Relaxed structures: NiSi on InAlAs2(110)

The contact is strained to fit the semiconductor's face, in one or more orientations, and the learned potential PET-MAD chose the terminations. DFT then relaxed each cell, with the semiconductor's middle held.

A periodic cell with two interfaces (Al21As41In18Ni48Si40), relaxed in r2SCAN:
168
Lattice="0 5.9013 0 -12.4669 0 0 -3.6156 -2.9385 41.1367" pbc="T T T"
Al -12.467 0 1.039
Al -8.311 0 1.039
Al -4.156 0 1.039
As -10.389 1.348 1.039
As -6.233 1.348 1.039
As -2.078 1.348 1.039
In -10.389 2.951 3.117
In -6.233 2.951 3.117
In -2.078 2.951 3.117
As -12.467 4.554 3.117
As -8.311 4.554 3.117
As -4.156 4.554 3.117
Al -12.467 0 5.194
Al -8.311 0 5.194
Al -4.156 0 5.194
As -10.389 1.348 5.194
As -6.233 1.348 5.194
As -2.078 1.348 5.194
In -10.425 2.982 7.236
In -6.21 2.985 7.232
In -2.081 2.926 7.301
As -8.318 4.534 7.252
As -12.502 4.575 7.308
As -4.13 4.573 7.303
As -10.399 1.301 9.246
As -6.246 1.306 9.241
Al -8.322 0.005 9.304
Al -12.484 0.009 9.423
Al -4.158 0.018 9.408
As -2.085 1.373 9.436
In -10.341 2.981 11.184
In -6.304 2.993 11.172
As -8.328 4.634 11.385
In -2.098 3.043 11.493
As -12.386 4.562 11.503
As -4.265 4.582 11.481
As -13.092 1.597 13.495
As -3.505 1.617 13.46
As -10.063 1.972 13.62
As -6.589 1.974 13.596
Al -11.764 -0.967 13.943
Al -8.337 -0.982 13.904
Al -4.869 -0.924 13.915
Ni -8.319 2.651 15.014
Ni -10.002 0.28 15.117
Ni -6.661 0.286 15.08
Ni -11.719 2.654 15.118
Ni -4.902 2.661 15.058
Ni -2.054 2.511 15.197
Ni -3.443 0.361 15.339
Ni -13.113 0.363 15.391
Si -6.636 3.989 15.8
Si -9.986 3.987 15.856
Si -13.159 4.12 16.026
Si -3.448 4.117 15.962
Si -8.315 1.033 16.627
Si -5.125 1.066 16.691
Si -11.481 1.08 16.777
Si -2.074 1.113 16.954
Ni -8.3 3.266 17.523
Ni -6.73 -0.357 17.576
Ni -9.878 -0.347 17.632
Ni -11.463 3.293 17.649
Ni -5.146 3.299 17.571
Ni -3.631 -0.352 17.775
Ni -12.998 -0.337 17.829
Ni -2.101 3.304 17.774
Si -6.742 1.888 18.54
Si -9.831 1.906 18.603
Si -3.7 1.911 18.701
Si -12.975 1.94 18.76
Si -8.27 -1.069 19.215
Si -11.381 -1.059 19.346
Si -5.238 -1.086 19.273
Si -2.121 -1.042 19.429
Ni -8.237 2.616 20.226
Ni -9.786 0.335 20.288
Ni -6.736 0.355 20.278
Ni -11.362 2.622 20.285
Ni -5.268 2.609 20.266
Ni -2.143 2.622 20.333
Ni -12.984 0.321 20.358
Ni -3.734 0.342 20.353
Si -9.793 4.006 21.237
Si -6.735 4.061 21.225
Si -13.001 3.981 21.277
Si -3.716 4.02 21.283
Si -11.413 1.03 21.929
Si -8.229 1.068 21.924
Si -5.211 1.11 21.981
Si -2.153 1.054 21.969
Ni -11.43 3.27 22.848
Ni -13.052 -0.331 22.921
Ni -9.803 -0.33 22.873
Ni -6.677 -0.344 22.941
Ni -8.211 3.29 22.853
Ni -5.212 3.303 22.928
Ni -2.161 3.283 22.919
Ni -3.71 -0.336 22.982
Si -9.825 1.905 23.776
Si -13.031 1.888 23.861
Si -6.708 1.861 23.935
Si -3.677 1.878 23.993
Si -11.438 -1.015 24.445
Si -8.246 -1.044 24.505
Si -14.583 -1.05 24.604
Si -5.204 -1.068 24.668
Ni -9.845 0.348 25.432
Ni -11.412 2.607 25.376
Ni -8.316 2.592 25.432
Ni -12.949 0.337 25.557
Ni -6.799 0.342 25.637
Ni -14.535 2.596 25.575
Ni -5.216 2.586 25.633
Ni -3.646 0.308 25.684
Si -9.872 -1.845 26.254
Si -12.93 -1.877 26.426
Si -6.822 -1.891 26.516
Si -3.63 3.973 26.584
Si -11.252 1.161 27.181
Si -8.499 1.159 27.244
Si -14.422 1.027 27.351
Si -5.312 1.028 27.41
Ni -11.302 3.306 27.816
Ni -8.502 3.304 27.87
Ni -9.891 -0.449 28.011
Ni -12.69 -0.306 28.09
Ni -14.398 3.221 28.089
Ni -5.292 3.225 28.127
Ni -7.049 -0.298 28.152
Ni -3.623 -0.307 28.192
Al -12.638 1.97 29.271
Al -7.083 2.015 29.299
Al -3.604 1.965 29.296
As -14.35 -0.988 29.585
As -5.355 -0.983 29.605
As -11.316 -1.363 29.715
As -8.445 -1.343 29.752
In -9.837 0.066 31.736
As -12.002 1.608 31.716
As -7.684 1.628 31.741
As -3.606 1.669 31.812
In -14.05 0.027 32.014
In -5.641 0.043 32.025
As -9.85 -1.576 33.814
Al -11.907 2.942 33.815
Al -7.786 2.954 33.828
As -13.997 -1.664 33.94
As -5.692 -1.66 33.942
Al -3.612 2.955 33.878
In -14.005 0.012 35.942
In -9.849 0.012 35.942
In -5.693 0.012 35.942
As -11.927 1.615 35.942
As -7.771 1.615 35.942
As -3.616 1.615 35.942
As -14.005 -1.591 38.02
As -9.849 -1.591 38.02
As -5.693 -1.591 38.02
Al -11.927 2.963 38.02
Al -7.771 2.963 38.02
Al -3.616 2.963 38.02
In -14.005 0.012 40.098
In -9.849 0.012 40.098
In -5.693 0.012 40.098
As -11.927 1.615 40.098
As -7.771 1.615 40.098
As -3.616 1.615 40.098

A periodic cell with two interfaces (Al28As54In24Ni61Si50), relaxed in r2SCAN:
217
Lattice="0 5.9013 0 -16.6225 0 0 -1.5839 -2.9173 40.5646" pbc="T T T"
Al -16.622 0 1.039
Al -12.467 0 1.039
Al -8.311 0 1.039
Al -4.156 0 1.039
As -14.545 1.348 1.039
As -10.389 1.348 1.039
As -6.233 1.348 1.039
As -2.078 1.348 1.039
In -14.545 2.951 3.117
In -10.389 2.951 3.117
In -6.233 2.951 3.117
In -2.078 2.951 3.117
As -16.623 4.554 3.117
As -12.467 4.554 3.117
As -8.311 4.554 3.117
As -4.156 4.554 3.117
Al -16.622 0 5.194
Al -12.467 0 5.194
Al -8.311 0 5.194
Al -4.156 0 5.194
As -14.545 1.348 5.194
As -10.389 1.348 5.194
As -6.233 1.348 5.194
As -2.078 1.348 5.194
In -10.395 2.99 7.208
In -6.187 2.977 7.245
As -8.298 4.537 7.247
In -2.079 2.905 7.338
In -14.596 2.973 7.251
As -12.489 4.541 7.251
As -16.668 4.578 7.318
As -4.113 4.578 7.312
As -10.392 1.337 9.223
As -6.231 1.278 9.245
Al -12.454 0.017 9.301
Al -8.329 0.018 9.291
As -14.559 1.276 9.256
Al -4.126 -0.01 9.447
Al -16.674 -0.001 9.455
As -2.084 1.42 9.534
In -14.458 2.966 11.188
In -10.387 3.029 11.156
In -6.366 2.985 11.154
As -12.426 4.625 11.373
As -8.365 4.648 11.375
As -4.274 4.484 11.488
As -16.496 4.565 11.555
In -2.122 2.902 11.8
As -2.062 0.78 13.493
As -13.929 1.968 13.567
As -10.311 1.961 13.567
As -6.716 1.957 13.561
Ni -1.171 4.482 13.658
Al -15.508 -0.943 13.894
Al -12.145 -0.942 13.866
Al -8.496 -0.914 13.879
Al -4.965 4.902 13.88
Ni -12.112 2.627 14.91
Ni -8.522 2.636 14.914
Ni -10.336 0.233 14.989
Ni -6.725 0.269 15.042
Ni -5.09 2.613 15.046
Ni -15.572 2.663 15.028
Ni -13.859 0.286 15.056
Ni -2.024 2.496 15.078
Ni -3.508 0.34 15.219
Ni -17.114 0.401 15.21
Si -13.82 3.947 15.747
Si -10.322 3.915 15.652
Si -6.806 3.949 15.729
Si -17.162 4.058 15.843
Si -3.506 4.013 15.856
Si -12.046 0.96 16.5
Si -8.591 0.956 16.485
Si -15.447 1.045 16.61
Si -5.186 1.007 16.639
Si -1.988 1.077 16.785
Ni -10.323 -0.356 17.407
Ni -12.004 3.21 17.351
Ni -8.646 3.208 17.352
Ni -13.722 -0.331 17.476
Ni -6.936 -0.344 17.468
Ni -5.25 3.246 17.489
Ni -15.399 3.27 17.482
Ni -3.595 -0.351 17.632
Ni -17.003 -0.343 17.637
Ni -1.985 3.29 17.587
Si -13.67 1.921 18.333
Si -10.332 1.901 18.284
Si -6.991 1.922 18.356
Si -16.945 1.946 18.557
Si -3.657 1.95 18.553
Si -11.996 -1.053 18.962
Si -8.681 -1.05 18.969
Si -15.271 -1.045 19.117
Si -5.348 -1.037 19.101
Si -1.98 -1.023 19.234
Ni -10.358 0.305 19.94
Ni -11.987 2.616 19.909
Ni -8.724 2.616 19.895
Ni -13.586 0.318 19.997
Ni -7.065 0.292 19.975
Ni -15.186 2.626 20.003
Ni -5.419 2.627 19.974
Ni -16.88 0.29 20.103
Ni -3.703 0.274 20.086
Ni -1.976 2.641 20.05
Si -13.556 3.993 20.947
Si -10.365 3.983 20.872
Si -7.103 3.957 20.905
Si -16.868 3.932 20.998
Si -3.707 3.913 20.989
Si -8.761 1.02 21.541
Si -15.183 1.013 21.633
Si -11.957 1.047 21.585
Si -5.429 0.974 21.572
Si -1.955 0.965 21.612
Ni -5.446 3.229 22.441
Ni -7.149 -0.332 22.522
Ni -3.696 -0.29 22.525
Ni -1.952 3.223 22.473
Ni -15.168 3.251 22.546
Ni -8.79 3.254 22.489
Ni -10.38 -0.35 22.573
Ni -16.842 -0.314 22.579
Ni -13.525 -0.338 22.616
Ni -11.936 3.271 22.565
Si -3.698 1.956 23.336
Si -16.886 1.926 23.445
Si -7.105 1.901 23.396
Si -10.346 1.871 23.536
Si -13.571 1.891 23.555
Si -5.414 -0.983 23.974
Si -1.968 -0.976 23.991
Si -8.726 -1.07 24.145
Si -15.232 -1.044 24.168
Si -11.953 -1.06 24.254
Ni -3.699 0.312 24.943
Ni -5.374 2.648 24.874
Ni -2.019 2.649 24.891
Ni -16.924 0.29 25.075
Ni -7.065 0.294 25.053
Ni -15.291 2.602 25.074
Ni -11.956 2.6 25.132
Ni -8.655 2.592 25.06
Ni -13.618 0.264 25.191
Ni -10.295 0.266 25.184
Si -3.691 3.991 25.694
Si -17.019 3.959 25.865
Si -6.963 3.974 25.862
Si -13.679 3.917 26.087
Si -10.256 3.919 26.093
Si -5.275 1.063 26.485
Si -2.102 1.051 26.488
Si -15.433 0.987 26.805
Si -8.522 0.991 26.814
Si -11.971 1.003 26.89
Ni -5.241 3.264 27.311
Ni -2.132 3.264 27.322
Ni -3.701 -0.374 27.414
Ni -17.254 -0.326 27.524
Ni -6.716 -0.331 27.52
Ni -15.553 3.178 27.524
Ni -8.396 3.177 27.528
Ni -13.722 -0.28 27.642
Ni -10.227 -0.277 27.645
Ni -11.97 3.195 27.562
As -3.68 1.904 28.456
Al -17.261 1.923 28.698
Al -6.697 1.915 28.713
Al -13.779 2.027 28.694
Al -10.171 2.028 28.702
As -15.498 -0.983 28.969
As -11.975 -0.991 29.014
As -8.461 -0.989 28.984
As -5.23 -1.178 29.073
As -2.143 -1.159 29.067
In -3.64 0.099 31.187
As -5.88 1.601 31.157
As -1.429 1.626 31.158
As -13.992 1.713 31.207
As -9.949 1.711 31.212
In -15.99 0.035 31.387
In -7.954 0.029 31.398
In -11.972 0.092 31.419
As -3.659 -1.588 33.237
Al -5.753 2.959 33.24
Al -1.562 2.965 33.245
As -16.103 -1.625 33.349
Al -14.029 2.975 33.301
Al -9.917 2.975 33.302
As -11.972 -1.6 33.354
As -7.838 -1.634 33.353
In -16.129 0.033 35.37
In -11.973 0.033 35.37
In -7.817 0.033 35.37
In -3.662 0.033 35.37
As -14.051 1.636 35.37
As -9.895 1.636 35.37
As -5.74 1.636 35.37
As -1.584 1.636 35.37
As -16.129 -1.57 37.448
As -11.973 -1.57 37.448
As -7.817 -1.57 37.448
As -3.662 -1.57 37.448
Al -14.051 2.984 37.448
Al -9.895 2.984 37.448
Al -5.74 2.984 37.448
Al -1.584 2.984 37.448
In -16.129 0.033 39.526
In -11.973 0.033 39.526
In -7.817 0.033 39.526
In -3.662 0.033 39.526
As -14.051 1.636 39.526
As -9.895 1.636 39.526
As -5.74 1.636 39.526
As -1.584 1.636 39.526

A periodic cell with two interfaces (Al21As39In18Ni44Si40), relaxed in r2SCAN:
162
Lattice="0 5.9013 0 -12.4669 0 0 -6.5423 2.5585 40.6254" pbc="T T T"
As -10.389 1.348 1.039
As -6.233 1.348 1.039
As -2.078 1.348 1.039
Al -12.467 5.901 1.039
Al -8.311 5.901 1.039
Al -4.156 5.901 1.039
In -10.389 2.951 3.117
In -6.233 2.951 3.117
In -2.078 2.951 3.117
As -12.467 4.554 3.117
As -8.311 4.554 3.117
As -4.156 4.554 3.117
As -10.389 1.348 5.194
As -6.233 1.348 5.194
As -2.078 1.348 5.194
Al -12.467 5.901 5.194
Al -8.311 5.901 5.194
Al -4.156 5.901 5.194
In -2.075 2.98 7.227
In -6.235 2.941 7.281
In -10.372 2.959 7.27
As -12.453 4.559 7.275
As -8.297 4.564 7.285
As -4.165 4.557 7.278
As -10.367 1.346 9.341
As -2.071 1.352 9.268
Al -12.442 5.922 9.349
As -6.227 1.352 9.379
Al -8.306 5.888 9.387
Al -4.15 5.915 9.357
In -2.048 3.1 11.203
In -10.399 2.918 11.432
In -6.165 3.029 11.405
As -12.404 4.594 11.436
As -8.326 4.529 11.461
As -4.122 4.671 11.501
As -14.36 1.264 13.092
As -10.54 1.245 13.507
As -6.559 1.484 13.583
Al -8.506 5.663 13.691
Al -12.481 5.591 13.755
Al -4.017 5.861 13.799
Ni -3.419 2.264 14.578
Ni -9.089 2.497 14.812
Ni -6.219 5.399 14.804
Si -13.745 2.687 14.933
Si -6.963 3.293 15.104
Si -10.501 4.104 15.189
Si -4.6 3.962 15.436
Ni -12.56 4.286 15.73
Ni -11.597 1.85 15.821
Ni -14.96 4.684 15.879
Ni -5.417 1.767 15.956
Ni -8.498 4.752 15.98
Si -9.382 6.903 16.41
Si -3.178 6.886 16.373
Si -13.175 6.228 16.601
Si -6.891 6.166 16.824
Ni -13.923 2.455 17.229
Ni -7.731 2.46 17.175
Ni -10.854 5.416 17.226
Ni -4.649 5.375 17.306
Si -11.63 3.189 17.67
Si -5.482 3.152 17.759
Si -9.201 4.01 18.098
Si -2.951 3.979 18.055
Ni -10.014 1.77 18.542
Ni -13.148 4.739 18.459
Ni -3.767 1.754 18.554
Ni -6.943 4.719 18.608
Si -13.962 6.923 19.032
Si -7.767 6.984 19.074
Si -11.449 6.079 19.387
Si -5.249 6.118 19.432
Ni -12.29 2.443 19.832
Ni -6.027 2.435 19.922
Ni -15.445 5.388 19.891
Ni -9.169 5.383 19.976
Si -10.024 3.147 20.404
Si -3.773 3.173 20.392
Si -13.716 4.024 20.689
Si -7.489 3.976 20.761
Ni -14.548 1.779 21.218
Ni -8.31 1.776 21.251
Ni -11.455 4.73 21.273
Ni -5.235 4.728 21.281
Si -12.287 6.948 21.685
Si -6.042 6.931 21.748
Si -15.993 6.113 22.105
Si -9.778 6.126 22.112
Ni -10.599 2.428 22.558
Ni -4.363 2.448 22.557
Ni -13.744 5.393 22.565
Ni -7.536 5.385 22.569
Si -14.582 3.18 23.087
Si -8.334 3.159 23.092
Si -12.049 4.005 23.429
Si -5.805 4.034 23.442
Ni -12.876 1.776 23.829
Ni -6.634 1.777 23.884
Ni -9.792 4.702 23.932
Ni -16.01 4.743 23.973
Si -10.61 6.943 24.416
Si -4.369 6.989 24.441
Si -8.097 6.109 24.74
Si -14.322 6.17 24.756
Ni -8.904 2.421 25.253
Ni -15.139 2.479 25.323
Ni -12.056 5.38 25.3
Ni -5.831 5.421 25.312
Si -12.89 3.177 25.691
Si -6.627 3.238 25.701
Si -10.43 3.895 26.076
Si -16.65 3.996 26.228
Ni -5.018 1.848 26.506
Ni -14.424 4.772 26.489
Ni -11.215 1.724 26.551
Ni -8.188 4.725 26.565
Si -9.071 6.858 27.079
Si -15.203 6.978 27.185
Si -12.754 6.13 27.415
Si -6.597 6.25 27.374
Ni -7.498 2.431 27.568
Ni -13.405 2.369 27.741
Ni -10.561 5.35 27.74
Ni -16.924 5.665 27.695
Al -10.893 2.501 28.835
As -8.796 3.961 28.818
As -12.708 4.303 29.003
Al -5.765 2.096 29.099
As -16.851 4.088 29.346
Al -14.985 2.553 29.406
In -8.619 5.511 31.016
As -10.686 7.214 31.114
In -12.745 5.599 31.326
As -6.521 7.102 31.284
As -14.868 7.115 31.436
In -16.946 5.514 31.506
As -8.624 3.98 33.244
Al -10.657 2.555 33.296
Al -6.588 2.56 33.347
As -12.738 3.917 33.341
Al -14.821 2.598 33.422
As -16.94 3.834 33.458
In -16.931 5.509 35.431
In -12.776 5.509 35.431
In -8.62 5.509 35.431
As -14.854 7.112 35.431
As -10.698 7.112 35.431
As -6.542 7.112 35.431
Al -14.854 2.559 37.509
Al -10.698 2.559 37.509
Al -6.542 2.559 37.509
As -16.931 3.906 37.509
As -12.776 3.906 37.509
As -8.62 3.906 37.509
In -16.931 5.509 39.587
In -12.776 5.509 39.587
In -8.62 5.509 39.587
As -14.854 7.112 39.587
As -10.698 7.112 39.587
As -6.542 7.112 39.587

A periodic cell with two interfaces (Al14As26In12Ni36Si30), relaxed in r2SCAN:
118
Lattice="0 5.9013 0 -8.3112 0 0 1.7676 0.6436 42.3652" pbc="T T T"
As -6.233 1.348 1.039
As -2.078 1.348 1.039
Al -4.156 5.901 1.039
Al 0 5.901 1.039
In -6.233 2.951 3.117
In -2.078 2.951 3.117
As -4.156 4.554 3.117
As 0 4.554 3.117
As -6.233 1.348 5.194
As -2.078 1.348 5.194
Al -4.156 5.901 5.194
Al 0 5.901 5.194
As 0.012 4.519 7.224
In -6.205 2.924 7.307
In -2.108 2.966 7.271
As -4.17 4.572 7.304
Al -0.018 5.938 9.231
As -2.103 1.336 9.328
As -6.217 1.323 9.415
Al -4.145 5.855 9.446
As -0.035 4.574 11.206
In -2.058 2.918 11.41
In -6.237 3.032 11.405
As -4.107 4.547 11.579
Al -0.165 5.434 13.497
As -1.662 1.595 13.722
As -6.684 2.849 14.047
Al -4.199 5.049 14.101
Ni -0.625 3.42 14.847
Ni -3.65 1.385 14.914
Ni -6.537 5.062 14.912
Ni -2.03 5.482 15.221
Ni 0.411 1.245 15.343
Ni -4.99 3.257 15.587
Si -2.733 3.351 15.778
Si -5.646 1.019 15.931
Si -0.003 5.03 16.235
Si -3.156 0.596 16.95
Si -0.402 2.615 17.017
Si -5.947 4.554 17.106
Ni -0.938 0.468 17.702
Ni -6.47 2.335 17.688
Ni -3.712 4.318 17.664
Ni -2.349 2.37 18.239
Ni -5.055 0.402 18.299
Ni 0.439 4.336 18.401
Si -7.32 0.654 18.942
Si -4.574 2.607 18.916
Si -1.815 4.581 18.895
Si -1.433 1.111 19.883
Si -6.938 3.005 19.92
Si -4.182 4.988 19.883
Ni -3.677 1.292 20.506
Ni -0.879 3.303 20.505
Ni -6.44 5.237 20.523
Ni -2.271 5.257 21.148
Ni 0.474 1.31 21.184
Ni -5.04 3.279 21.171
Si -2.798 3.026 21.742
Si -5.577 1.069 21.76
Si -0.03 5.01 21.775
Si -3.183 0.637 22.745
Si -0.431 2.638 22.744
Si -5.972 4.587 22.747
Ni -6.488 2.371 23.338
Ni -3.741 4.321 23.317
Ni -0.922 0.433 23.351
Ni -5.094 0.414 23.997
Ni -2.336 2.366 23.983
Ni 0.429 4.35 23.997
Si -1.838 4.605 24.547
Si 0.988 0.647 24.627
Si -4.581 2.612 24.632
Si -1.422 1.08 25.611
Si -6.921 3.084 25.574
Si -4.229 4.981 25.571
Ni -0.867 3.31 26.089
Ni -3.685 1.301 26.219
Ni -6.428 5.285 26.267
Ni -2.325 5.209 26.737
Ni 0.565 1.35 26.801
Ni -5.073 3.298 26.884
Si -2.795 3.04 27.42
Si -0.112 5.156 27.538
Si -5.559 1.099 27.566
Si -0.38 2.721 28.241
Si -2.838 0.606 28.516
Si -5.954 4.566 28.673
Ni -3.688 4.382 28.955
Ni -6.547 2.311 29.233
Ni -0.587 0.683 29.258
Ni -4.866 0.504 29.602
Ni -2.162 2.546 29.608
Ni 0.287 4.296 29.627
As -4.413 2.662 30.45
Al -1.905 4.99 30.488
Al -7.02 6.136 30.747
As -0.157 2.404 30.968
In -4.506 3.619 32.926
As -2.402 5.202 32.95
As -6.525 5.313 33.06
In -0.275 3.721 33.293
As -4.448 2.037 35.044
Al -2.408 0.635 35.051
Al -6.493 0.682 35.131
As -0.303 1.934 35.157
In -4.466 3.594 37.171
In -0.31 3.594 37.171
As -6.544 5.197 37.171
As -2.388 5.197 37.171
Al -6.544 0.644 39.249
Al -2.388 0.644 39.249
As -4.466 1.991 39.249
As -0.31 1.991 39.249
In -4.466 3.594 41.326
In -0.31 3.594 41.326
As -6.544 5.197 41.326
As -2.388 5.197 41.326
